Relaxed crystal structures

BaCaSiO4 (P3m1), relaxed in r2SCAN:
{"group": "P3m1", "cell": {"a": 5.696, "c": 7.254}, "sites": [["Ca", "1a", 0, 0, 0], ["Ba", "1a", 0, 0, 0.5007], ["Ba", "1b", "1/3", "2/3", 0.8395], ["Ca", "1c", "2/3", "1/3", 0.1949], ["Si", "1b", "1/3", "2/3", 0.283], ["Si", "1c", "2/3", "1/3", 0.7165], ["O", "1b", "1/3", "2/3", 0.5027], ["O", "1c", "2/3", "1/3", 0.492], ["O", "3d", 0.1795, 0.8205, 0.1958], ["O", "3d", 0.8202, 0.1798, 0.8024]]}

Ba3Y2Si3O12 (Ia-3d), relaxed in r2SCAN:
{"group": "Ia-3d", "cell": {"a": 13.214}, "sites": [["Ba", "24c", 0.125, 0, 0.25], ["Y", "16a", 0, 0, 0], ["Si", "24d", 0.375, 0, 0.25], ["O", "96h", 0.0485, 0.0426, 0.6602]]}

NaBaLaSiO5 (Ima2), relaxed in r2SCAN:
{"group": "Ima2", "cell": {"a": 10.982, "b": 6.907, "c": 6.891}, "sites": [["Ba", "4a", 0, 0, 0], ["Si", "4a", 0, 0, 0.4933], ["La", "4b", 0.25, 0.1633, 0.6735], ["Na", "4b", 0.25, 0.8156, 0.2672], ["O", "4b", 0.25, 0.0456, 0.9948], ["O", "8c", 0.903, 0.1188, 0.6289], ["O", "8c", 0.9112, 0.8595, 0.3634]]}

KBaLaSiO5 (Ima2), relaxed in r2SCAN:
{"group": "Ima2", "cell": {"a": 10.747, "b": 7.322, "c": 7.144}, "sites": [["K", "4a", 0, 0, 0], ["Si", "4a", 0, 0, 0.5012], ["La", "4b", 0.25, 0.1845, 0.7035], ["Ba", "4b", 0.25, 0.8222, 0.3083], ["O", "4b", 0.25, 0.0488, 1.008], ["O", "8c", 0.896, 0.1032, 0.6301], ["O", "8c", 0.9132, 0.8625, 0.3743]]}
